Relaxed structures: C2/m TiO(20-1) on Fm-3m TiC(100)

1 cell of TiO(20-1) on 3 of TiC(100), with [010] along [001]; the film is strained by +4.8% and +3.5% in the plane and −2.4% along its normal. The learned potential PET-MAD placed the film on the substrate, for up to three pairs of terminations. DFT then relaxed up to 6 Å on each side of the interface, with the rest of the substrate held and the rest of the film rigid, and the same atoms of each slab alone.

The interface (18 C, 15 O and 33 Ti atoms), relaxed in r2SCAN+rVV10:
66
Lattice="3.0589 3.0589 0 -6.1178 3.0589 0 0 0 36" pbc="T T F"
C -0.001 0 6.511
C -3.06 3.059 6.511
C -0.001 3.059 6.511
Ti -1.531 1.53 6.612
Ti 1.528 1.53 6.612
Ti -1.531 4.589 6.612
Ti -0.001 0.002 8.701
C -1.531 1.529 8.685
C 1.528 1.529 8.685
Ti -3.06 3.061 8.701
Ti -0.001 3.061 8.701
C -1.531 4.588 8.685
Ti -1.53 1.532 10.846
Ti 1.528 1.532 10.846
C -3.059 3.058 10.838
C 0 3.058 10.838
C 3.059 3.058 10.838
Ti -1.53 4.591 10.846
Ti -0.003 0.003 12.996
C -1.531 1.532 13.005
C 1.527 1.533 13.006
Ti -3.062 3.063 12.999
Ti -0.002 3.061 12.998
C -1.533 4.592 13.008
Ti -1.538 1.539 15.134
Ti 1.525 1.534 15.133
Ti -1.53 4.59 15.133
C -0.004 0.005 15.184
C -3.063 3.064 15.179
C -0.005 3.065 15.166
Ti -0.01 0.011 17.231
Ti 0.003 3.057 17.245
Ti -3.072 3.073 17.254
C -1.53 1.531 17.35
C 1.524 1.537 17.364
C -1.543 4.602 17.372
Ti -1.542 1.542 19.427
O -0.005 3.065 19.424
Ti -1.477 4.539 19.408
Ti 1.452 1.608 19.451
O -3.045 3.046 19.511
Ti -0.075 0.076 21.308
O -1.513 1.516 21.472
O -4.474 4.476 21.469
O -1.616 4.677 21.463
Ti -2.96 2.963 21.656
O -3.048 6.108 23.406
Ti -1.503 1.51 23.472
O 0.059 3.006 23.538
Ti -4.547 4.547 23.499
Ti -1.476 4.538 23.469
Ti -3.054 3.058 25.304
O -1.53 1.542 25.477
O -4.545 4.535 25.466
O -1.429 4.494 25.468
Ti 0.093 2.974 25.652
O -3.037 3.043 27.403
Ti -1.546 1.547 27.503
Ti -4.53 4.536 27.471
Ti -1.458 4.519 27.492
O -2.987 6.056 27.506
Ti -0.043 3.114 29.291
Ti -2.923 5.915 29.429
O -1.332 1.326 29.49
O 1.454 1.611 29.504
O -1.522 4.569 29.511

The strained slab of C2/m TiO(20-1) alone (15 O and 15 Ti atoms), relaxed in r2SCAN+rVV10:
30
Lattice="3.0589 3.0589 0 -6.1178 3.0589 0 0 0 24" pbc="T T F"
O -0.023 3.092 6.864
O -3.139 3.153 6.917
Ti -1.603 1.618 7.24
Ti 1.437 1.628 7.197
Ti -1.547 4.613 7.2
Ti -0.09 0.099 8.962
O -1.562 1.571 9.139
Ti -3.038 3.048 9.092
O -4.557 4.567 9.146
O -1.601 4.67 9.125
O -0.019 0.029 11.073
Ti -1.55 1.56 11.118
Ti -1.526 4.596 11.119
Ti 1.531 1.538 11.153
O 0.014 3.058 11.191
Ti -3.101 3.112 12.956
O 1.526 1.531 13.117
O -1.577 1.597 13.128
O -1.476 4.548 13.119
Ti 0.046 3.029 13.303
O -3.084 3.097 15.054
Ti -4.577 4.591 15.122
Ti -1.505 4.574 15.144
Ti -1.593 1.601 15.155
O -6.093 3.051 15.157
Ti -0.09 3.168 16.943
O -1.379 1.38 17.141
Ti -2.97 5.97 17.08
O 1.407 1.666 17.155
O -1.569 4.623 17.162

The interface (18 C, 15 O and 33 Ti atoms), relaxed in r2SCAN+rVV10:
66
Lattice="3.0589 3.0589 0 -6.1178 3.0589 0 0 0 38.4" pbc="T T F"
C -0.001 0 7.57
C -3.06 3.059 7.57
C -0.001 3.059 7.57
Ti -1.531 1.53 7.67
Ti 1.528 1.53 7.67
Ti -1.531 4.589 7.67
C -1.531 1.529 9.743
C 1.528 1.529 9.743
C -1.531 4.588 9.743
Ti -0.001 0.002 9.759
Ti -3.06 3.061 9.759
Ti -0.001 3.061 9.759
Ti -1.53 1.532 11.904
Ti 1.528 1.532 11.904
C -3.059 3.058 11.896
C 0 3.058 11.896
C 3.059 3.058 11.896
Ti -1.53 4.591 11.904
Ti -0.005 0.005 14.064
C -1.531 1.531 14.062
C 1.526 1.534 14.067
Ti -3.061 3.061 14.062
Ti -0.001 3.06 14.063
C -1.531 4.591 14.057
C -0.007 0.008 16.238
Ti -1.532 1.532 16.207
Ti 1.524 1.536 16.212
C -3.064 3.064 16.216
C -0.003 3.061 16.237
Ti -1.535 4.594 16.195
Ti -3.074 3.074 18.326
Ti -0.047 3.106 18.339
C -1.537 4.597 18.338
C -1.551 1.55 18.409
C -4.578 4.579 18.433
Ti -3.026 6.086 18.357
Ti -1.667 1.671 20.388
O -0.124 0.127 20.535
O -3.068 3.069 20.519
Ti -4.508 4.505 20.456
O 0.095 2.963 20.55
O -1.534 1.534 22.475
Ti -3.098 3.099 22.531
Ti -3.019 6.077 22.538
Ti 0.009 3.054 22.582
O -1.509 4.567 22.582
Ti 1.5 1.559 24.361
O 0.031 3.028 24.549
O -3.092 3.092 24.549
O -2.96 6.019 24.555
Ti -1.431 4.489 24.692
Ti -3.002 2.991 26.549
Ti 0.051 3.015 26.535
O -4.553 4.556 26.456
O -1.455 1.456 26.608
Ti -3.003 6.062 26.565
O -3.016 6.072 28.547
O -2.976 2.981 28.551
O 0.004 3.049 28.55
Ti -1.513 4.578 28.567
Ti -1.442 1.44 28.712
Ti 0.078 2.946 30.517
Ti -3.103 3.082 30.482
Ti -3.016 6.078 30.452
O -1.473 4.529 30.769
O -4.571 4.568 30.837

The strained slab of C2/m TiO(20-1) alone (15 O and 15 Ti atoms), relaxed in r2SCAN+rVV10:
30
Lattice="3.0589 3.0589 0 -6.1178 3.0589 0 0 0 24" pbc="T T F"
O 0.053 2.947 6.844
O -3.088 3.116 6.809
O -0.247 0.21 6.872
Ti -1.667 1.784 6.921
Ti -4.503 4.545 7.05
Ti -0.065 3.133 8.85
Ti -3.146 3.158 8.835
O -1.623 1.601 8.875
Ti -3.057 6.11 8.857
O -1.55 4.623 8.956
Ti 1.432 1.631 10.683
O -0.028 3.086 10.869
O -3.178 3.18 10.881
O -3.01 6.072 10.877
Ti -1.475 4.54 11.067
O 1.5 1.566 12.784
Ti -0.009 0.013 12.893
O -1.52 1.524 12.936
Ti -3.067 3.06 12.878
Ti -0.014 3.084 12.863
O -0.022 0.022 14.875
O -3.041 3.049 14.879
O -0.061 3.118 14.878
Ti -1.578 4.646 14.895
Ti -1.507 1.508 15.04
Ti -0.022 0.028 16.78
Ti 0.013 3.014 16.845
Ti -3.168 3.151 16.81
O -1.538 4.597 17.097
O 1.482 1.577 17.165
